Relaxed structures from a DFT study of Ru(cyclo[C(CHCH3)CHCHCHCH])(EtCp) adsorbed on Ru(10-11)

They can include metastable forms and reference structures, such as a clean host or a free molecule. Learned potentials proposed many of the starting structures, and made any amorphous part.

A slab (C14H17Ru97), relaxed in rev-vdW-DF2 with the first 48 atoms held:
128
Lattice="12.7002 0 0 -2.2867 12.4927 0 0 0 25" pbc="T T F"
Ru -0.196 1.928 6
Ru 6.154 1.928 6
Ru 1.54 4.01 6
Ru 7.89 4.01 6
Ru 3.275 6.092 6
Ru 9.625 6.092 6
Ru -1.339 8.174 6
Ru 5.011 8.174 6
Ru 0.396 10.256 6
Ru 6.746 10.256 6
Ru 2.132 12.338 6
Ru 8.482 12.338 6
Ru 2.401 1.528 6.343
Ru 8.751 1.528 6.343
Ru 4.136 3.61 6.343
Ru 10.486 3.61 6.343
Ru -0.478 5.692 6.343
Ru 5.872 5.692 6.343
Ru 1.257 7.774 6.343
Ru 7.607 7.774 6.343
Ru 2.993 9.856 6.343
Ru 9.343 9.856 6.343
Ru -1.622 11.938 6.343
Ru 4.728 11.938 6.343
Ru 4.419 1.61 8.058
Ru 10.769 1.61 8.058
Ru -0.196 3.692 8.058
Ru 6.154 3.692 8.058
Ru 1.54 5.774 8.058
Ru 7.89 5.774 8.058
Ru 3.275 7.856 8.058
Ru 9.625 7.856 8.058
Ru -1.339 9.939 8.058
Ru 5.011 9.939 8.058
Ru 0.396 12.021 8.058
Ru 6.746 12.021 8.058
Ru 0.665 1.21 8.401
Ru 7.015 1.21 8.401
Ru 2.401 3.292 8.401
Ru 8.751 3.292 8.401
Ru 4.136 5.374 8.401
Ru 10.486 5.374 8.401
Ru -0.478 7.456 8.401
Ru 5.872 7.456 8.401
Ru 1.257 9.539 8.401
Ru 7.607 9.539 8.401
Ru 2.993 11.621 8.401
Ru 9.343 11.621 8.401
Ru 9.018 1.29 10.149
Ru 4.414 3.372 10.128
Ru 10.759 3.374 10.147
Ru 1.528 7.546 10.131
Ru 7.9 7.558 10.145
Ru 3.267 9.622 10.144
Ru 9.631 9.629 10.132
Ru -1.351 11.723 10.144
Ru 4.996 11.709 10.143
Ru 2.678 1.3 10.153
Ru -0.206 5.456 10.151
Ru 6.141 5.467 10.162
Ru 5.271 0.9 10.479
Ru 11.622 0.9 10.478
Ru 0.656 2.988 10.489
Ru 7.006 2.995 10.483
Ru 2.391 5.072 10.488
Ru 8.73 5.074 10.474
Ru 4.12 7.142 10.488
Ru 10.504 7.147 10.477
Ru -0.49 9.203 10.5
Ru 5.884 9.205 10.494
Ru 1.255 11.305 10.478
Ru 7.598 11.277 10.49
Ru 0.974 0.968 12.145
Ru 7.305 0.962 12.147
Ru 2.716 3.036 12.139
Ru 9.053 3.014 12.13
Ru 10.761 5.085 12.125
Ru 1.564 9.327 12.138
Ru 3.284 11.377 12.136
Ru 9.656 11.419 12.134
Ru 4.41 5.131 12.19
Ru -0.233 7.179 12.171
Ru 6.215 7.254 12.186
Ru 7.921 9.312 12.246
Ru 3.538 0.584 12.432
Ru 9.873 0.567 12.423
Ru 11.59 2.619 12.419
Ru 5.26 2.662 12.415
Ru 7.017 4.687 12.442
Ru 10.505 8.954 12.412
Ru -0.48 11.01 12.413
Ru 5.83 11.007 12.407
Ru 0.66 4.668 12.537
Ru 2.344 6.786 12.516
Ru 8.796 6.765 12.506
Ru 4.158 8.934 12.478
Ru 4.363 6.89 13.968
C -0.137 6.893 14.301
C 6.605 7.538 14.299
C 7.122 8.943 14.268
C 1.21 7.453 14.417
C 8.56 8.908 14.406
H 7.082 4.578 14.515
C 0 5.429 14.498
C 7.805 6.663 14.514
C 1.397 5.116 14.638
C 8.97 7.5 14.576
H -0.972 7.447 14.739
H 1.367 8.495 14.706
H 6.512 9.766 14.654
H 9.625 4.51 14.822
C 2.147 6.396 14.797
H 9.129 9.737 14.831
H -0.798 4.818 14.92
H 1.776 4.194 15.081
H 9.887 7.214 15.088
H 5.824 7.372 15.137
C 7.644 5.316 15.171
C 8.923 4.653 15.66
C 3.274 6.574 15.72
H 6.929 5.436 16.012
H 8.707 3.662 16.082
H 3.588 5.623 16.179
H 3.143 8.711 16.175
H 9.412 5.26 16.437
C 3.273 7.746 16.686
H 4.221 7.789 17.241
H 2.456 7.649 17.425

A slab (C14H17Ru97), relaxed in rev-vdW-DF2 with the first 48 atoms held:
128
Lattice="12.7002 0 0 -2.2867 12.4927 0 0 0 25" pbc="T T F"
Ru -0.196 1.928 6
Ru 6.154 1.928 6
Ru 1.54 4.01 6
Ru 7.89 4.01 6
Ru 3.275 6.092 6
Ru 9.625 6.092 6
Ru -1.339 8.174 6
Ru 5.011 8.174 6
Ru 0.396 10.256 6
Ru 6.746 10.256 6
Ru 2.132 12.338 6
Ru 8.482 12.338 6
Ru 2.401 1.528 6.343
Ru 8.751 1.528 6.343
Ru 4.136 3.61 6.343
Ru 10.486 3.61 6.343
Ru -0.478 5.692 6.343
Ru 5.872 5.692 6.343
Ru 1.257 7.774 6.343
Ru 7.607 7.774 6.343
Ru 2.993 9.856 6.343
Ru 9.343 9.856 6.343
Ru -1.622 11.938 6.343
Ru 4.728 11.938 6.343
Ru 4.419 1.61 8.058
Ru 10.769 1.61 8.058
Ru -0.196 3.692 8.058
Ru 6.154 3.692 8.058
Ru 1.54 5.774 8.058
Ru 7.89 5.774 8.058
Ru 3.275 7.856 8.058
Ru 9.625 7.856 8.058
Ru -1.339 9.939 8.058
Ru 5.011 9.939 8.058
Ru 0.396 12.021 8.058
Ru 6.746 12.021 8.058
Ru 0.665 1.21 8.401
Ru 7.015 1.21 8.401
Ru 2.401 3.292 8.401
Ru 8.751 3.292 8.401
Ru 4.136 5.374 8.401
Ru 10.486 5.374 8.401
Ru -0.478 7.456 8.401
Ru 5.872 7.456 8.401
Ru 1.257 9.539 8.401
Ru 7.607 9.539 8.401
Ru 2.993 11.621 8.401
Ru 9.343 11.621 8.401
Ru 2.667 1.296 10.133
Ru 4.429 3.336 10.115
Ru -0.209 5.47 10.146
Ru 6.145 5.463 10.13
Ru 7.906 7.543 10.107
Ru 9.624 9.637 10.142
Ru -1.351 11.711 10.136
Ru 5.001 11.715 10.149
Ru 9.024 1.312 10.155
Ru 10.743 3.386 10.161
Ru 1.549 7.519 10.181
Ru 3.289 9.618 10.18
Ru 5.271 0.88 10.465
Ru 11.619 0.903 10.473
Ru 0.647 2.99 10.473
Ru 7.003 3.003 10.492
Ru 2.381 5.054 10.452
Ru 8.719 5.077 10.501
Ru 4.134 7.153 10.495
Ru 10.511 7.15 10.507
Ru -0.447 9.192 10.501
Ru 5.87 9.234 10.473
Ru 1.265 11.289 10.476
Ru 7.602 11.322 10.481
Ru 0.959 0.963 12.139
Ru 7.329 0.961 12.13
Ru 2.684 3.031 12.105
Ru 4.335 5 12.092
Ru 6.261 7.328 12.139
Ru 1.56 9.319 12.142
Ru 7.906 9.301 12.119
Ru 3.313 11.406 12.142
Ru 9.643 11.396 12.147
Ru 9.036 3.061 12.151
Ru 10.775 5.113 12.152
Ru -0.197 7.211 12.246
Ru 3.522 0.586 12.403
Ru 9.89 0.593 12.423
Ru 11.618 2.658 12.423
Ru 0.639 4.694 12.416
Ru 8.777 6.861 12.421
Ru 10.477 8.945 12.418
Ru -0.495 11.025 12.387
Ru 5.884 11.019 12.421
Ru 5.246 2.6 12.474
Ru 6.97 4.795 12.636
Ru 2.482 6.691 12.572
Ru 4.215 8.924 12.615
Ru 4.898 6.515 13.889
C 1.636 9.393 14.27
C 5.911 3.549 14.403
C -0.104 7.46 14.417
C 1.25 7.988 14.401
H -1.311 9.307 14.424
H 5.644 2.455 14.512
C 3.093 9.485 14.487
C 7.294 3.962 14.644
H 0.98 10.193 14.633
H 8.142 3.273 14.68
C 2.446 7.215 14.711
H -0.14 6.439 14.83
H 8.749 6.731 14.777
C 3.588 8.161 14.839
H 3.539 10.385 14.916
C 5.043 4.57 15.028
H 10.546 7.83 15.01
C -1.187 8.346 14.993
H 10.053 4.639 15.168
C 7.27 5.258 15.239
H 2.362 6.314 15.325
H 4.037 4.32 15.371
C 5.897 5.591 15.586
C 8.466 6.061 15.634
H 4.338 8.096 15.641
C 9.68 5.221 16.027
H -0.958 8.672 16.027
H 10.501 5.863 16.377
H 8.182 6.76 16.44
H 5.667 6.209 16.459
H 9.428 4.519 16.837

A slab (C14H17Ru97), relaxed in rev-vdW-DF2 with the first 48 atoms held:
128
Lattice="12.7002 0 0 -2.2867 12.4927 0 0 0 25" pbc="T T F"
Ru -0.196 1.928 6
Ru 6.154 1.928 6
Ru 1.54 4.01 6
Ru 7.89 4.01 6
Ru 3.275 6.092 6
Ru 9.625 6.092 6
Ru -1.339 8.174 6
Ru 5.011 8.174 6
Ru 0.396 10.256 6
Ru 6.746 10.256 6
Ru 2.132 12.338 6
Ru 8.482 12.338 6
Ru 2.401 1.528 6.343
Ru 8.751 1.528 6.343
Ru 4.136 3.61 6.343
Ru 10.486 3.61 6.343
Ru -0.478 5.692 6.343
Ru 5.872 5.692 6.343
Ru 1.257 7.774 6.343
Ru 7.607 7.774 6.343
Ru 2.993 9.856 6.343
Ru 9.343 9.856 6.343
Ru -1.622 11.938 6.343
Ru 4.728 11.938 6.343
Ru 4.419 1.61 8.058
Ru 10.769 1.61 8.058
Ru -0.196 3.692 8.058
Ru 6.154 3.692 8.058
Ru 1.54 5.774 8.058
Ru 7.89 5.774 8.058
Ru 3.275 7.856 8.058
Ru 9.625 7.856 8.058
Ru -1.339 9.939 8.058
Ru 5.011 9.939 8.058
Ru 0.396 12.021 8.058
Ru 6.746 12.021 8.058
Ru 0.665 1.21 8.401
Ru 7.015 1.21 8.401
Ru 2.401 3.292 8.401
Ru 8.751 3.292 8.401
Ru 4.136 5.374 8.401
Ru 10.486 5.374 8.401
Ru -0.478 7.456 8.401
Ru 5.872 7.456 8.401
Ru 1.257 9.539 8.401
Ru 7.607 9.539 8.401
Ru 2.993 11.621 8.401
Ru 9.343 11.621 8.401
Ru 9.025 1.295 10.145
Ru 10.758 3.348 10.098
Ru -0.212 5.472 10.109
Ru 1.558 7.542 10.116
Ru 3.274 9.641 10.14
Ru 5.004 11.707 10.143
Ru 2.663 1.319 10.167
Ru 4.389 3.386 10.163
Ru 6.132 5.478 10.152
Ru 7.905 7.52 10.181
Ru 9.638 9.607 10.192
Ru -1.361 11.727 10.165
Ru 8.732 5.032 10.45
Ru 5.258 0.907 10.471
Ru 11.618 0.899 10.49
Ru 0.642 3 10.497
Ru 6.983 2.978 10.479
Ru 2.368 5.071 10.502
Ru 10.485 7.148 10.496
Ru 4.136 7.15 10.48
Ru -0.472 9.245 10.471
Ru 5.896 9.218 10.491
Ru 1.242 11.329 10.478
Ru 7.61 11.281 10.496
Ru 7.296 0.955 12.136
Ru 9.021 3.04 12.126
Ru 10.684 5.022 12.072
Ru 4.436 5.133 12.148
Ru 6.17 7.178 12.145
Ru -0.082 7.335 12.14
Ru 1.559 9.315 12.123
Ru 3.296 11.383 12.141
Ru 9.659 11.375 12.139
Ru 0.946 0.961 12.167
Ru 2.696 3.057 12.207
Ru 7.918 9.272 12.225
Ru 3.545 0.569 12.426
Ru 9.864 0.577 12.425
Ru 5.278 2.66 12.423
Ru 6.98 4.712 12.417
Ru 2.446 6.881 12.42
Ru 4.127 8.935 12.407
Ru -0.464 11.015 12.424
Ru 5.838 11.01 12.404
Ru 0.653 4.824 12.519
Ru 11.609 2.644 12.552
Ru 8.793 6.695 12.596
Ru 10.586 8.876 12.587
Ru 11.358 6.221 13.928
C 1.307 3.461 14.148
C 0.251 2.417 14.253
H 2.385 3.201 14.324
C 7.503 8.614 14.345
C 8.433 9.711 14.35
H 9.75 0.753 14.52
H 0.524 1.393 14.566
C 8.253 7.367 14.574
H 6.449 8.716 14.611
C 9.794 9.179 14.579
H 8.156 10.728 14.63
C 11.724 3.067 14.726
C 0.783 4.691 14.723
C 9.63 7.754 14.912
C -0.623 4.492 15.104
H 7.784 6.531 15.103
H 10.526 9.783 15.124
H 1.42 5.447 15.184
H 11.345 0.342 15.273
C 10.421 0.923 15.404
H 9.736 2.967 15.517
C 10.685 2.408 15.611
C 10.501 6.961 15.73
H -0.431 8.232 15.816
H 11.789 4.746 16.135
H 9.859 0.5 16.251
H 9.991 6.146 16.261
C -1.063 7.621 16.482
H 11.019 2.549 16.659
H -0.418 6.87 16.962
H -1.44 8.289 17.278

A slab (C14H17Ru97), relaxed in rev-vdW-DF2 with the first 48 atoms held:
128
Lattice="12.7002 0 0 -2.2867 12.4927 0 0 0 25" pbc="T T F"
Ru -0.196 1.928 6
Ru 6.154 1.928 6
Ru 1.54 4.01 6
Ru 7.89 4.01 6
Ru 3.275 6.092 6
Ru 9.625 6.092 6
Ru -1.339 8.174 6
Ru 5.011 8.174 6
Ru 0.396 10.256 6
Ru 6.746 10.256 6
Ru 2.132 12.338 6
Ru 8.482 12.338 6
Ru 2.401 1.528 6.343
Ru 8.751 1.528 6.343
Ru 4.136 3.61 6.343
Ru 10.486 3.61 6.343
Ru -0.478 5.692 6.343
Ru 5.872 5.692 6.343
Ru 1.257 7.774 6.343
Ru 7.607 7.774 6.343
Ru 2.993 9.856 6.343
Ru 9.343 9.856 6.343
Ru -1.622 11.938 6.343
Ru 4.728 11.938 6.343
Ru 4.419 1.61 8.058
Ru 10.769 1.61 8.058
Ru -0.196 3.692 8.058
Ru 6.154 3.692 8.058
Ru 1.54 5.774 8.058
Ru 7.89 5.774 8.058
Ru 3.275 7.856 8.058
Ru 9.625 7.856 8.058
Ru -1.339 9.939 8.058
Ru 5.011 9.939 8.058
Ru 0.396 12.021 8.058
Ru 6.746 12.021 8.058
Ru 0.665 1.21 8.401
Ru 7.015 1.21 8.401
Ru 2.401 3.292 8.401
Ru 8.751 3.292 8.401
Ru 4.136 5.374 8.401
Ru 10.486 5.374 8.401
Ru -0.478 7.456 8.401
Ru 5.872 7.456 8.401
Ru 1.257 9.539 8.401
Ru 7.607 9.539 8.401
Ru 2.993 11.621 8.401
Ru 9.343 11.621 8.401
Ru 9.017 1.303 10.148
Ru 4.442 3.379 10.104
Ru 6.149 5.467 10.134
Ru 1.528 7.543 10.147
Ru 7.885 7.542 10.143
Ru 9.606 9.615 10.139
Ru -1.343 11.679 10.11
Ru 2.674 1.31 10.16
Ru 10.768 3.377 10.152
Ru -0.168 5.449 10.181
Ru 3.263 9.644 10.161
Ru 4.988 11.716 10.158
Ru 2.426 5.06 10.45
Ru 5.244 0.921 10.518
Ru 11.605 0.892 10.464
Ru 0.654 2.972 10.522
Ru 7.02 2.99 10.485
Ru 8.762 5.05 10.486
Ru 10.501 7.117 10.482
Ru 4.129 7.162 10.476
Ru -0.485 9.221 10.478
Ru 5.859 9.233 10.473
Ru 1.234 11.34 10.503
Ru 7.586 11.31 10.475
Ru 0.836 0.82 12.128
Ru 7.317 0.964 12.143
Ru 9.041 3.015 12.148
Ru 2.813 3.177 12.141
Ru 10.822 5.145 12.147
Ru 4.449 5.154 12.11
Ru -0.151 7.233 12.14
Ru 6.178 7.216 12.137
Ru 1.567 9.29 12.147
Ru 7.898 9.279 12.141
Ru 9.622 11.339 12.119
Ru 3.281 11.377 12.147
Ru 9.862 0.532 12.412
Ru 7.017 4.773 12.407
Ru 2.409 6.847 12.42
Ru 8.735 6.84 12.406
Ru 4.132 8.912 12.427
Ru 10.461 8.887 12.413
Ru -0.528 10.924 12.418
Ru 5.853 10.987 12.42
Ru 3.445 0.518 12.602
Ru 11.634 2.544 12.559
Ru 5.331 2.687 12.597
Ru 0.761 4.75 12.597
Ru 1.377 2.396 13.848
C 11.139 4.976 14.246
C 10.634 3.597 14.309
H 9.568 3.384 14.471
H 5.31 0.032 14.615
C 4.455 0.711 14.563
C -0.123 4.898 14.611
H 10.526 5.803 14.635
C 4.592 2.173 14.673
C 5.832 2.884 14.739
H 7.307 1.26 14.841
C 11.651 2.716 14.859
C 3.135 0.357 14.973
H 5.721 3.933 15.044
H 10.471 0.939 15.056
H 0.35 5.764 15.086
C 3.292 2.678 15.159
C 0.135 3.545 15.167
H 0.528 11.836 15.213
C 7.05 2.214 15.334
H 7.926 2.869 15.259
C 2.464 1.553 15.492
H 12.131 0.744 15.6
C 11.287 1.452 15.603
H 3.203 3.675 15.591
H 0.618 3.469 16.153
H 1.769 1.508 16.334
H 6.881 2.004 16.408
C 10.838 1.744 17.041
H 9.97 2.421 17.054
H 10.553 0.814 17.554
H 11.642 2.221 17.622
